Relaxed structures from a DFT study of S on Ti's site in free-standing monolayer TiS3

They can include metastable forms and reference structures, such as a clean host or a free molecule. Learned potentials proposed many of the starting structures, and made any amorphous part.

A slab (S145Ti47, charge -1, net moment 1 μB), relaxed in HSE06:
192
Lattice="20.373 0 0 0 20.0266 0 0 0 22" pbc="T T F"
S 0 3.547 7.926
S 6.762 1.482 7.999
S 10.187 1.49 7.969
S 13.611 1.482 7.999
S 3.409 3.507 8.011
S 6.785 3.508 8.001
S 10.187 3.515 7.986
S 13.588 3.508 8.001
S 16.964 3.507 8.011
S 0 6.499 8.018
S 3.396 6.496 8
S 6.79 6.488 8
S 10.187 6.489 7.996
S 13.583 6.488 8
S 16.977 6.496 8
S 0 8.525 7.979
S 3.411 8.523 7.99
S 6.798 8.514 7.998
S 10.187 8.515 8.001
S 13.576 8.514 7.998
S 16.962 8.523 7.99
S 0 11.491 7.986
S 3.406 11.489 7.995
S 6.795 11.491 8
S 10.187 11.49 7.999
S 13.578 11.491 8
S 16.967 11.489 7.994
S 0 13.516 8.027
S 3.394 13.515 8.007
S 6.79 13.517 8
S 10.187 13.516 7.997
S 13.584 13.517 8
S 16.979 13.515 8.007
S 0 16.476 7.958
S 3.405 16.502 8.016
S 6.78 16.498 8.005
S 10.186 16.491 7.985
S 13.593 16.498 8.004
S 16.968 16.502 8.016
S 6.761 18.523 8.003
S 10.186 18.517 7.977
S 13.612 18.523 8.003
S 0 1.527 8.1
S 3.345 1.482 8.062
S 17.029 1.482 8.062
S 0 18.497 8.117
S 3.348 18.528 8.064
S 17.025 18.528 8.064
Ti 5.078 2.499 9.508
Ti 8.485 2.495 9.468
Ti 11.888 2.495 9.468
Ti 15.295 2.499 9.507
Ti 1.665 2.599 9.536
Ti 18.709 2.599 9.536
Ti 1.705 7.525 9.481
Ti 5.096 7.505 9.488
Ti 8.489 7.499 9.487
Ti 11.884 7.499 9.487
Ti 15.277 7.505 9.488
Ti 18.668 7.525 9.481
Ti 1.705 12.486 9.49
Ti 5.096 12.502 9.491
Ti 8.489 12.505 9.487
Ti 11.884 12.505 9.487
Ti 15.277 12.502 9.491
Ti 18.668 12.486 9.49
Ti 1.685 17.428 9.542
Ti 18.688 17.428 9.541
Ti 5.076 17.509 9.514
Ti 8.483 17.511 9.47
Ti 11.89 17.51 9.47
Ti 15.297 17.509 9.513
S 8.498 20.012 10.344
S 11.875 20.012 10.344
S 5.096 5.008 10.388
S 8.489 5.001 10.375
S 11.884 5.001 10.375
S 15.277 5.008 10.388
S 1.721 5.064 10.377
S 18.652 5.064 10.377
S 1.703 10.006 10.379
S 5.1 10.003 10.382
S 8.49 10.002 10.382
S 11.883 10.002 10.382
S 15.274 10.003 10.382
S 18.67 10.006 10.379
S 1.718 14.954 10.396
S 5.095 14.995 10.391
S 8.488 15 10.374
S 11.885 15 10.374
S 15.278 14.995 10.391
S 18.655 14.954 10.395
S 5.078 20.014 10.406
S 15.294 20.014 10.406
S 1.637 20.02 10.511
S 18.736 20.02 10.51
S 6.804 2.499 11.232
S 10.187 2.495 11.217
S 13.569 2.499 11.232
S 0 2.735 11.219
S 0 7.535 11.233
S 3.402 7.519 11.243
S 6.795 7.504 11.242
S 10.187 7.5 11.241
S 13.578 7.504 11.242
S 16.972 7.519 11.243
S 0 12.472 11.242
S 3.403 12.489 11.248
S 6.795 12.501 11.244
S 10.187 12.502 11.241
S 13.578 12.501 11.244
S 16.97 12.489 11.248
S 0 17.249 11.236
S 6.801 17.502 11.239
S 10.186 17.5 11.219
S 13.572 17.502 11.239
S 3.397 2.527 11.275
S 16.976 2.527 11.275
S 3.406 17.487 11.287
S 16.967 17.487 11.286
S 0 19.86 11.993
Ti 6.789 4.994 12.135
Ti 10.187 4.988 12.127
Ti 13.584 4.994 12.135
Ti 0 5.057 12.131
Ti 0 9.999 12.136
Ti 3.399 10.001 12.138
Ti 6.793 10.002 12.138
Ti 10.187 10.001 12.136
Ti 13.581 10.002 12.138
Ti 16.975 10.001 12.138
Ti 6.793 15.006 12.136
Ti 10.186 15.007 12.126
Ti 13.58 15.006 12.135
Ti 6.819 19.993 12.107
Ti 10.186 19.988 12.098
Ti 13.554 19.993 12.107
Ti 3.392 5.011 12.153
Ti 16.982 5.011 12.153
Ti 0 14.929 12.158
Ti 3.399 14.995 12.159
Ti 16.974 14.995 12.159
Ti 3.444 0.04 12.259
Ti 16.929 0.04 12.259
S 5.308 1.025 13.628
S 8.542 0.994 13.571
S 11.831 0.994 13.571
S 15.065 1.025 13.628
S 1.678 3.983 13.602
S 5.085 3.996 13.64
S 8.487 3.979 13.623
S 11.886 3.979 13.623
S 15.289 3.996 13.64
S 18.695 3.983 13.602
S 5.114 6.022 13.623
S 8.497 6.005 13.616
S 11.876 6.005 13.616
S 15.259 6.022 13.623
S 1.698 8.982 13.618
S 5.096 8.994 13.632
S 8.491 8.988 13.625
S 11.883 8.988 13.625
S 15.277 8.993 13.632
S 18.675 8.982 13.618
S 1.699 11.008 13.628
S 5.097 11.02 13.621
S 8.491 11.014 13.625
S 11.882 11.014 13.625
S 15.276 11.02 13.621
S 18.674 11.008 13.628
S 5.113 14 13.647
S 8.496 13.996 13.621
S 11.877 13.996 13.621
S 15.26 14 13.646
S 1.695 15.997 13.642
S 5.105 16.026 13.621
S 8.495 16.022 13.616
S 11.878 16.022 13.616
S 15.268 16.026 13.62
S 18.677 15.997 13.642
S 8.497 18.997 13.618
S 11.876 18.997 13.618
S 1.659 19.137 13.576
S 18.713 19.136 13.575
S 1.717 6.016 13.651
S 18.656 6.016 13.651
S 1.721 13.968 13.656
S 18.651 13.968 13.657
S 5.123 19.039 13.701
S 15.249 19.039 13.701
S 2.215 0.974 14.074
S 18.157 0.973 14.074

A slab (S145Ti47, charge -2), relaxed in HSE06:
192
Lattice="20.373 0 0 0 20.0266 0 0 0 22" pbc="T T F"
S 0 3.473 7.833
S 10.186 1.492 7.927
S 10.186 3.518 7.94
S 3.397 6.506 7.938
S 10.186 6.494 7.947
S 16.975 6.507 7.937
S 0 8.508 7.912
S 3.412 8.535 7.946
S 6.798 8.519 7.948
S 13.574 8.519 7.948
S 16.96 8.535 7.946
S 0 11.51 7.944
S 10.187 16.489 7.942
S 10.186 18.516 7.93
S 3.358 1.49 7.973
S 6.761 1.478 7.964
S 13.612 1.478 7.964
S 17.014 1.491 7.972
S 3.425 3.518 7.981
S 6.786 3.503 7.954
S 13.587 3.504 7.953
S 16.948 3.518 7.981
S 0 6.48 7.984
S 6.791 6.491 7.951
S 13.582 6.491 7.951
S 10.186 8.522 7.952
S 3.403 11.502 7.953
S 6.793 11.499 7.958
S 10.187 11.495 7.958
S 13.58 11.499 7.958
S 16.97 11.502 7.952
S 0 13.538 7.984
S 3.398 13.53 7.965
S 6.791 13.526 7.962
S 10.186 13.522 7.957
S 13.581 13.526 7.962
S 16.975 13.531 7.965
S 0 16.533 7.966
S 3.39 16.511 8.007
S 6.779 16.498 7.961
S 13.594 16.498 7.961
S 16.983 16.511 8.007
S 3.364 18.538 8.034
S 6.771 18.525 7.963
S 13.602 18.525 7.963
S 17.01 18.539 8.034
S 0 1.461 8.101
S 0 18.556 8.114
Ti 8.481 2.496 9.425
Ti 11.892 2.497 9.424
Ti 1.706 7.524 9.43
Ti 5.094 7.509 9.44
Ti 8.488 7.504 9.44
Ti 11.885 7.504 9.44
Ti 15.279 7.509 9.44
Ti 18.667 7.524 9.43
Ti 8.488 12.51 9.448
Ti 11.885 12.51 9.448
Ti 8.485 17.508 9.43
Ti 11.888 17.509 9.43
Ti 5.065 2.491 9.47
Ti 15.308 2.492 9.47
Ti 1.688 2.55 9.483
Ti 18.686 2.55 9.483
Ti 1.702 12.505 9.451
Ti 5.092 12.511 9.452
Ti 15.281 12.511 9.452
Ti 18.671 12.505 9.451
Ti 5.078 17.516 9.475
Ti 15.295 17.516 9.474
Ti 1.675 17.504 9.552
Ti 18.698 17.504 9.552
S 8.509 -0.001 10.301
S 11.864 0 10.301
S 5.099 5.016 10.336
S 8.488 5.014 10.326
S 11.884 5.014 10.326
S 15.274 5.016 10.336
S 1.732 5.065 10.317
S 18.641 5.065 10.317
S 1.701 10.009 10.328
S 5.1 10.007 10.335
S 8.49 10.007 10.337
S 11.883 10.007 10.337
S 15.273 10.007 10.335
S 18.672 10.009 10.328
S 8.488 15.003 10.338
S 11.885 15.003 10.338
S 1.719 14.965 10.36
S 5.094 14.996 10.359
S 15.279 14.996 10.359
S 18.654 14.965 10.359
S 5.113 20.015 10.378
S 15.26 20.015 10.378
S 1.796 19.99 10.483
S 18.577 19.989 10.482
S 0 2.79 11.105
S 3.402 2.521 11.242
S 6.802 2.515 11.191
S 10.186 2.518 11.172
S 13.571 2.515 11.191
S 16.97 2.521 11.241
S 0 7.536 11.179
S 3.401 7.521 11.192
S 6.793 7.511 11.194
S 10.186 7.509 11.192
S 13.58 7.511 11.193
S 16.972 7.521 11.192
S 0 12.478 11.198
S 3.402 12.489 11.207
S 6.795 12.503 11.202
S 10.187 12.506 11.199
S 13.578 12.503 11.202
S 16.971 12.489 11.207
S 0 17.337 11.248
S 6.811 17.502 11.195
S 10.187 17.508 11.176
S 13.562 17.502 11.195
S 3.424 17.472 11.266
S 16.95 17.472 11.267
Ti 6.821 0.026 12.061
Ti 10.187 0.04 12.052
Ti 13.552 0.026 12.061
Ti 3.396 5.002 12.094
Ti 6.789 5.001 12.084
Ti 10.186 5.003 12.075
Ti 13.584 5.001 12.084
Ti 16.977 5.002 12.093
Ti 0 5.063 12.056
Ti 0 10.004 12.083
Ti 3.395 10.002 12.087
Ti 6.79 10.005 12.09
Ti 10.186 10.007 12.089
Ti 13.583 10.005 12.09
Ti 16.978 10.002 12.087
Ti 0 14.973 12.101
Ti 3.389 14.992 12.13
Ti 6.788 15.014 12.099
Ti 10.187 15.022 12.087
Ti 13.585 15.014 12.099
Ti 16.984 14.992 12.13
Ti 3.416 19.898 12.197
Ti 16.957 19.898 12.197
S 0 0.275 12.557
S 1.688 3.969 13.531
S 18.685 3.968 13.53
S 8.566 19.022 13.516
S 11.807 19.022 13.515
S 5.085 0.956 13.649
S 8.492 1.016 13.593
S 11.882 1.016 13.593
S 15.288 0.956 13.649
S 5.104 3.979 13.57
S 8.495 3.985 13.564
S 11.877 3.985 13.564
S 15.268 3.979 13.57
S 1.712 5.998 13.609
S 5.106 6.007 13.588
S 8.494 6.012 13.574
S 11.879 6.012 13.574
S 15.267 6.007 13.588
S 18.661 5.998 13.609
S 1.697 8.974 13.559
S 5.095 8.984 13.575
S 8.49 8.99 13.579
S 11.883 8.99 13.579
S 15.278 8.984 13.574
S 18.676 8.974 13.559
S 1.698 11.002 13.588
S 5.094 11.011 13.584
S 8.489 11.018 13.582
S 11.884 11.018 13.582
S 15.279 11.011 13.583
S 18.675 11.001 13.588
S 1.71 13.965 13.602
S 5.12 13.983 13.599
S 8.5 14.002 13.578
S 11.873 14.002 13.578
S 15.253 13.983 13.598
S 18.663 13.965 13.602
S 1.685 16 13.605
S 5.09 16.011 13.61
S 8.489 16.03 13.589
S 11.885 16.03 13.588
S 15.283 16.011 13.61
S 18.689 16.001 13.605
S 5.386 18.987 13.609
S 14.987 18.987 13.609
S 1.618 0.697 13.809
S 18.755 0.699 13.807
S 2.426 18.914 14.167
S 17.948 18.915 14.167

A slab (S145Ti47, charge +2), relaxed in r2SCAN+rVV10:
192
Lattice="20.407 0 0 0 20.027 0 0 0 22" pbc="T T F"
S 0 1.517 8.036
S 0 18.497 8.03
S 3.408 1.483 8.081
S 6.795 1.485 8.076
S 10.204 1.49 8.059
S 13.613 1.485 8.076
S 16.999 1.482 8.081
S 0 3.545 8.073
S 3.406 3.516 8.072
S 6.796 3.519 8.077
S 10.204 3.523 8.067
S 13.611 3.518 8.078
S 17.001 3.516 8.072
S 0 6.499 8.105
S 3.393 6.487 8.106
S 6.798 6.49 8.089
S 10.204 6.491 8.086
S 13.609 6.49 8.089
S 17.014 6.487 8.106
S 0 8.529 8.099
S 3.399 8.518 8.094
S 6.8 8.522 8.093
S 10.204 8.523 8.09
S 13.607 8.522 8.093
S 17.008 8.518 8.093
S 0 11.479 8.099
S 3.399 11.489 8.095
S 6.8 11.488 8.092
S 10.204 11.486 8.089
S 13.607 11.488 8.091
S 17.008 11.489 8.095
S 0 13.509 8.11
S 3.391 13.521 8.107
S 6.797 13.52 8.09
S 10.204 13.518 8.086
S 13.611 13.52 8.09
S 17.016 13.521 8.107
S 0 16.468 8.067
S 3.411 16.489 8.071
S 6.797 16.492 8.075
S 10.204 16.486 8.067
S 13.611 16.492 8.075
S 16.997 16.489 8.071
S 3.413 18.522 8.07
S 6.797 18.525 8.078
S 10.204 18.519 8.06
S 13.61 18.525 8.078
S 16.995 18.523 8.07
Ti 1.718 17.483 9.548
Ti 18.69 17.483 9.549
Ti 1.711 2.53 9.559
Ti 5.116 2.506 9.588
Ti 8.509 2.504 9.562
Ti 11.898 2.504 9.562
Ti 15.291 2.506 9.588
Ti 18.696 2.53 9.559
Ti 1.702 7.515 9.598
Ti 5.106 7.505 9.592
Ti 8.504 7.505 9.586
Ti 11.903 7.505 9.586
Ti 15.301 7.505 9.592
Ti 18.705 7.515 9.598
Ti 1.701 12.49 9.6
Ti 5.106 12.503 9.592
Ti 8.504 12.504 9.585
Ti 11.903 12.504 9.585
Ti 15.301 12.503 9.592
Ti 18.706 12.49 9.6
Ti 5.118 17.503 9.587
Ti 8.51 17.505 9.562
Ti 11.897 17.505 9.562
Ti 15.29 17.503 9.587
S 1.706 20.018 10.391
S 8.505 20.018 10.438
S 11.902 20.018 10.438
S 18.702 20.017 10.391
S 1.685 4.984 10.502
S 5.099 4.993 10.485
S 8.502 4.996 10.475
S 11.905 4.996 10.475
S 15.308 4.993 10.485
S 18.722 4.984 10.502
S 1.7 10.003 10.499
S 5.099 10.004 10.492
S 8.502 10.005 10.487
S 11.905 10.005 10.487
S 15.308 10.004 10.492
S 18.707 10.003 10.499
S 1.68 15.03 10.505
S 5.099 15.016 10.484
S 8.502 15.012 10.475
S 11.905 15.012 10.475
S 15.309 15.016 10.484
S 18.727 15.029 10.505
S 5.062 20.018 10.476
S 15.345 20.018 10.476
S 0 2.45 11.299
S 6.811 2.487 11.346
S 10.204 2.49 11.337
S 13.597 2.486 11.346
S 6.81 17.522 11.346
S 10.204 17.519 11.338
S 13.597 17.522 11.346
S 0 17.569 11.288
S 3.398 2.487 11.361
S 17.009 2.486 11.361
S 0 7.513 11.375
S 3.398 7.494 11.365
S 6.802 7.497 11.361
S 10.204 7.499 11.357
S 13.605 7.497 11.361
S 17.009 7.494 11.365
S 0 12.49 11.378
S 3.398 12.515 11.365
S 6.802 12.511 11.361
S 10.204 12.51 11.357
S 13.605 12.511 11.361
S 17.009 12.515 11.365
S 3.396 17.523 11.359
S 17.011 17.523 11.359
S 0.001 19.992 11.602
Ti 10.204 4.997 12.247
Ti 10.204 15.012 12.247
Ti 6.849 20.018 12.212
Ti 10.204 20.018 12.215
Ti 13.558 20.018 12.212
Ti 3.409 5.001 12.261
Ti 6.81 4.997 12.252
Ti 13.597 4.997 12.252
Ti 16.998 5.001 12.261
Ti 0 5.081 12.278
Ti 0 10.001 12.277
Ti 3.406 10.003 12.266
Ti 6.806 10.004 12.26
Ti 10.204 10.005 12.258
Ti 13.601 10.004 12.26
Ti 17.001 10.003 12.266
Ti 0 14.912 12.283
Ti 3.41 15.007 12.26
Ti 6.81 15.012 12.251
Ti 13.597 15.012 12.251
Ti 16.997 15.008 12.26
Ti 3.49 20.021 12.329
Ti 16.919 20.021 12.329
S 8.52 1.007 13.724
S 11.888 1.007 13.724
S 1.671 3.987 13.732
S 5.091 3.977 13.75
S 11.906 3.979 13.75
S 15.316 3.977 13.75
S 18.736 3.987 13.732
S 8.508 6.012 13.746
S 11.899 6.012 13.746
S 8.509 13.997 13.744
S 11.899 13.997 13.744
S 1.669 16.017 13.732
S 18.738 16.017 13.733
S 8.519 19.002 13.724
S 11.888 19.002 13.724
S 5.197 1.003 13.786
S 15.21 1.003 13.786
S 8.501 3.979 13.75
S 1.728 6.018 13.789
S 5.116 6.009 13.755
S 15.291 6.009 13.755
S 18.679 6.018 13.789
S 1.705 8.987 13.768
S 5.105 8.987 13.76
S 8.504 8.988 13.756
S 11.903 8.988 13.756
S 15.302 8.987 13.76
S 18.703 8.987 13.768
S 1.703 11.018 13.767
S 5.103 11.019 13.761
S 8.504 11.02 13.757
S 11.903 11.02 13.757
S 15.304 11.019 13.761
S 18.704 11.018 13.767
S 1.734 13.987 13.793
S 5.119 13.998 13.752
S 15.289 13.998 13.752
S 18.673 13.987 13.793
S 5.089 16.03 13.752
S 8.501 16.029 13.751
S 11.906 16.029 13.751
S 15.318 16.03 13.752
S 5.192 19.003 13.782
S 15.215 19.003 13.781
S 1.95 19.035 13.945
S 18.455 19.035 13.948
S 1.97 0.983 13.966
S 18.435 0.983 13.97

A slab (S145Ti47, charge +2), relaxed in rev-vdW-DF2:
192
Lattice="20.3789 0 0 0 19.9702 0 0 0 22" pbc="T T F"
S 0 1.492 8.034
S 10.189 1.469 8.048
S 0 3.542 8.048
S 0 16.413 8.046
S 0 18.463 8.03
S 10.189 18.483 8.048
S 3.403 1.46 8.071
S 6.786 1.465 8.065
S 13.593 1.465 8.065
S 16.975 1.46 8.071
S 3.403 3.515 8.058
S 6.787 3.52 8.064
S 10.19 3.525 8.056
S 13.592 3.52 8.065
S 16.977 3.515 8.058
S 0 6.465 8.09
S 3.389 6.453 8.094
S 6.789 6.457 8.078
S 10.19 6.457 8.075
S 13.59 6.457 8.078
S 16.99 6.453 8.095
S 0 8.518 8.083
S 3.396 8.506 8.079
S 6.792 8.51 8.081
S 10.189 8.511 8.078
S 13.587 8.51 8.08
S 16.983 8.506 8.079
S 0 11.436 8.082
S 3.396 11.445 8.081
S 6.791 11.443 8.08
S 10.189 11.441 8.078
S 13.588 11.443 8.08
S 16.983 11.445 8.081
S 0 13.489 8.093
S 3.388 13.499 8.095
S 6.788 13.496 8.079
S 10.19 13.495 8.075
S 13.591 13.496 8.079
S 16.991 13.499 8.095
S 3.405 16.435 8.056
S 6.788 16.433 8.063
S 10.19 16.427 8.055
S 13.591 16.433 8.063
S 16.974 16.435 8.056
S 3.408 18.491 8.064
S 6.787 18.489 8.066
S 13.592 18.489 8.066
S 16.971 18.491 8.064
Ti 1.706 2.523 9.549
Ti 8.496 2.495 9.549
Ti 11.883 2.495 9.549
Ti 18.673 2.522 9.549
Ti 1.711 17.433 9.542
Ti 18.668 17.433 9.542
Ti 8.497 17.457 9.549
Ti 11.882 17.457 9.549
Ti 5.107 2.497 9.575
Ti 15.272 2.497 9.575
Ti 1.698 7.494 9.584
Ti 5.098 7.482 9.58
Ti 8.493 7.482 9.574
Ti 11.886 7.482 9.574
Ti 15.28 7.483 9.58
Ti 18.681 7.494 9.584
Ti 1.698 12.458 9.586
Ti 5.098 12.47 9.58
Ti 8.493 12.47 9.574
Ti 11.886 12.47 9.574
Ti 15.281 12.47 9.58
Ti 18.681 12.458 9.585
Ti 5.108 17.455 9.574
Ti 15.271 17.456 9.574
S 1.706 19.961 10.407
S 8.492 19.961 10.428
S 11.887 19.961 10.428
S 18.674 19.96 10.408
S 1.688 4.974 10.484
S 5.093 4.98 10.472
S 8.491 4.982 10.464
S 11.888 4.982 10.464
S 15.286 4.98 10.472
S 18.691 4.974 10.484
S 1.697 9.976 10.484
S 5.092 9.976 10.479
S 8.49 9.976 10.476
S 11.889 9.976 10.475
S 15.287 9.976 10.479
S 18.681 9.976 10.484
S 1.686 14.982 10.486
S 5.093 14.973 10.472
S 8.491 14.971 10.464
S 11.888 14.971 10.464
S 15.286 14.973 10.472
S 18.693 14.981 10.486
S 5.052 19.961 10.467
S 15.327 19.961 10.467
S 0 2.495 11.288
S 6.801 2.479 11.345
S 10.19 2.481 11.338
S 13.578 2.479 11.346
S 0 17.461 11.28
S 6.801 17.473 11.345
S 10.19 17.471 11.338
S 13.578 17.473 11.345
S 3.394 2.483 11.36
S 16.985 2.482 11.36
S 0 7.493 11.368
S 3.392 7.473 11.361
S 6.792 7.476 11.359
S 10.189 7.477 11.357
S 13.587 7.476 11.359
S 16.986 7.473 11.361
S 0 12.457 11.369
S 3.392 12.48 11.361
S 6.792 12.476 11.359
S 10.189 12.475 11.356
S 13.587 12.476 11.359
S 16.986 12.48 11.361
S 3.393 17.471 11.358
S 16.986 17.471 11.359
S 0.001 19.938 11.674
Ti 10.189 4.982 12.248
Ti 10.19 14.971 12.248
Ti 6.834 19.962 12.21
Ti 10.19 19.962 12.213
Ti 13.545 19.962 12.21
Ti 3.403 4.984 12.259
Ti 6.799 4.982 12.251
Ti 13.58 4.982 12.251
Ti 16.976 4.983 12.259
Ti 0 5.052 12.268
Ti 0 9.975 12.271
Ti 3.4 9.976 12.261
Ti 6.796 9.976 12.258
Ti 10.189 9.976 12.257
Ti 13.583 9.976 12.258
Ti 16.978 9.976 12.261
Ti 0 14.893 12.271
Ti 3.403 14.969 12.259
Ti 6.8 14.971 12.251
Ti 13.579 14.971 12.251
Ti 16.975 14.969 12.259
Ti 3.473 19.964 12.328
Ti 16.907 19.964 12.329
S 8.506 1.017 13.729
S 11.873 1.017 13.728
S 1.671 3.957 13.73
S 5.085 3.951 13.748
S 15.294 3.951 13.748
S 18.708 3.957 13.73
S 8.496 6.009 13.744
S 11.883 6.009 13.744
S 8.496 13.944 13.744
S 11.883 13.944 13.744
S 1.67 15.994 13.732
S 5.085 16 13.749
S 15.294 16.001 13.749
S 18.709 15.994 13.732
S 8.505 18.935 13.728
S 11.874 18.935 13.728
S 5.188 1.014 13.794
S 15.191 1.014 13.794
S 8.49 3.954 13.751
S 11.889 3.954 13.751
S 1.722 6.01 13.781
S 5.107 6.006 13.752
S 15.272 6.005 13.752
S 18.657 6.01 13.781
S 1.701 8.949 13.763
S 5.096 8.949 13.757
S 8.492 8.949 13.755
S 11.887 8.949 13.755
S 15.282 8.949 13.757
S 18.678 8.949 13.763
S 1.7 11.002 13.763
S 5.095 11.003 13.758
S 8.492 11.003 13.756
S 11.887 11.003 13.756
S 15.283 11.003 13.758
S 18.679 11.002 13.763
S 1.724 13.941 13.784
S 5.108 13.946 13.751
S 15.271 13.947 13.751
S 18.654 13.941 13.784
S 8.49 15.998 13.751
S 11.889 15.998 13.751
S 5.181 18.937 13.79
S 15.197 18.937 13.79
S 1.929 18.966 13.938
S 18.448 18.966 13.941
S 1.959 0.999 13.967
S 18.418 0.999 13.97

A slab (S145Ti47, charge +1, net moment 1 μB), relaxed in r2SCAN+rVV10:
192
Lattice="20.407 0 0 0 20.027 0 0 0 22" pbc="T T F"
S 3.375 1.496 8.048
S 6.795 1.492 8.018
S 10.216 1.489 8.017
S 13.641 1.483 8.046
S 0.007 3.545 8.021
S 3.416 3.529 8.041
S 6.816 3.525 8.03
S 10.22 3.523 8.032
S 6.803 6.493 8.048
S 10.209 6.489 8.048
S 10.203 11.484 8.05
S 6.793 13.521 8.048
S 10.203 13.517 8.048
S 3.426 16.498 8.012
S 6.812 16.49 8.023
S 10.216 16.486 8.026
S 13.617 16.491 8.043
S 16.999 16.487 8.038
S 3.429 18.536 7.999
S 6.811 18.525 8.022
S 10.208 18.521 8.026
S 16.968 18.524 8.046
S 20.372 18.528 8.015
S 17.058 1.452 8.136
S 20.404 1.515 8.099
S 13.624 3.516 8.06
S 17.021 3.483 8.069
S 0.002 6.496 8.07
S 3.4 6.502 8.051
S 13.615 6.484 8.056
S 17.015 6.478 8.073
S 0.003 8.528 8.052
S 3.41 8.535 8.056
S 6.812 8.526 8.051
S 10.214 8.521 8.053
S 13.613 8.517 8.061
S 17.005 8.511 8.054
S 3.388 11.501 8.057
S 6.794 11.488 8.052
S 13.609 11.484 8.056
S 17.012 11.489 8.067
S 20.403 11.487 8.075
S 3.382 13.534 8.077
S 13.608 13.518 8.057
S 17.011 13.522 8.079
S 20.398 13.519 8.078
S 0.011 16.497 8.056
S 13.6 18.526 8.055
Ti 5.111 2.508 9.529
Ti 8.512 2.502 9.517
Ti 11.911 2.498 9.532
Ti 5.109 7.511 9.55
Ti 8.509 7.504 9.547
Ti 8.502 12.503 9.545
Ti 1.758 17.548 9.481
Ti 5.126 17.512 9.527
Ti 8.512 17.505 9.52
Ti 11.896 17.504 9.535
Ti 18.656 17.487 9.516
Ti 1.697 2.55 9.559
Ti 15.314 2.497 9.575
Ti 18.761 2.563 9.617
Ti 1.708 7.518 9.555
Ti 11.91 7.5 9.553
Ti 15.309 7.498 9.563
Ti 18.709 7.513 9.562
Ti 1.694 12.501 9.572
Ti 5.101 12.509 9.553
Ti 11.902 12.501 9.55
Ti 15.3 12.5 9.562
Ti 18.704 12.496 9.576
Ti 15.28 17.5 9.563
S 1.718 5.024 10.445
S 5.111 5.005 10.438
S 8.512 5 10.434
S 11.914 4.996 10.443
S 8.504 10.007 10.447
S 5.093 15.017 10.437
S 8.5 15.009 10.43
S 11.902 15.007 10.438
S 1.728 19.995 10.394
S 5.11 20.019 10.407
S 8.513 20.016 10.393
S 11.895 20.014 10.411
S 15.315 4.992 10.461
S 18.709 5.016 10.461
S 1.701 10.012 10.46
S 5.101 10.013 10.451
S 11.907 10.004 10.45
S 15.309 10.002 10.458
S 18.707 10.008 10.463
S 15.304 15.007 10.454
S 18.723 15.029 10.487
S 1.662 15.05 10.482
S 15.31 20.008 10.461
S 18.7 19.982 10.472
S 0.037 17.507 11.249
S 3.418 2.499 11.311
S 6.813 2.493 11.292
S 10.202 2.491 11.295
S 13.592 2.487 11.318
S 0.031 2.575 11.323
S 0.007 7.512 11.328
S 3.409 7.509 11.323
S 6.808 7.505 11.317
S 10.208 7.5 11.319
S 13.608 7.498 11.327
S 17.012 7.501 11.333
S 3.397 12.524 11.327
S 6.801 12.514 11.318
S 10.201 12.508 11.317
S 13.601 12.507 11.326
S 17.003 12.51 11.336
S 3.41 17.522 11.297
S 6.809 17.515 11.293
S 10.199 17.51 11.3
S 13.595 17.509 11.322
S 17.004 17.5 11.334
S 17.007 2.492 11.356
S -0.001 12.495 11.352
S 20.276 19.586 11.848
Ti 3.448 0.008 12.204
Ti 0.012 5.016 12.22
Ti 3.412 5.007 12.215
Ti 6.812 4.998 12.204
Ti 10.209 4.994 12.206
Ti 13.609 4.993 12.221
Ti 17.015 4.992 12.24
Ti 0.002 9.991 12.236
Ti 3.407 10.004 12.224
Ti 6.807 10.007 12.217
Ti 10.205 10.003 12.217
Ti 13.604 10 12.223
Ti 17.004 9.996 12.231
Ti 3.41 15.018 12.215
Ti 6.808 15.016 12.202
Ti 10.199 15.01 12.205
Ti 13.59 15.008 12.217
Ti 16.988 15.004 12.234
Ti 6.825 20.017 12.155
Ti 10.187 20.009 12.176
Ti 13.548 20 12.199
Ti 16.892 0.015 12.323
Ti 20.399 14.906 12.284
S 18.711 19.03 13.592
S 5.195 1.004 13.718
S 8.498 1.006 13.672
S 11.834 1.001 13.683
S 15.115 1.022 13.725
S 18.74 3.948 13.696
S 1.704 3.979 13.696
S 5.106 3.98 13.705
S 8.509 3.978 13.706
S 11.912 3.975 13.714
S 15.323 3.986 13.741
S 1.725 6.012 13.732
S 5.122 6.013 13.711
S 8.511 6.011 13.703
S 11.901 6.008 13.712
S 15.298 6.019 13.716
S 1.709 8.98 13.726
S 5.108 8.99 13.719
S 8.504 8.988 13.715
S 11.901 8.984 13.717
S 15.302 8.989 13.734
S 18.707 8.964 13.719
S 1.704 11.013 13.729
S 5.105 11.024 13.719
S 8.505 11.022 13.716
S 11.904 11.018 13.721
S 15.305 11.023 13.718
S 18.708 10.996 13.744
S 5.115 14.005 13.707
S 8.501 13.998 13.702
S 11.891 13.992 13.708
S 15.285 14.003 13.735
S 1.681 16.016 13.725
S 5.095 16.038 13.705
S 8.497 16.032 13.704
S 11.894 16.026 13.713
S 15.296 16.037 13.708
S 5.141 19.008 13.707
S 8.493 19.002 13.686
S 11.874 18.995 13.704
S 18.706 5.985 13.753
S 1.741 13.983 13.76
S 18.668 13.956 13.751
S 18.713 15.992 13.757
S 15.257 19.022 13.801
S 1.855 19.067 13.773
S 2.038 1.006 13.917
S 18.357 0.935 14.001
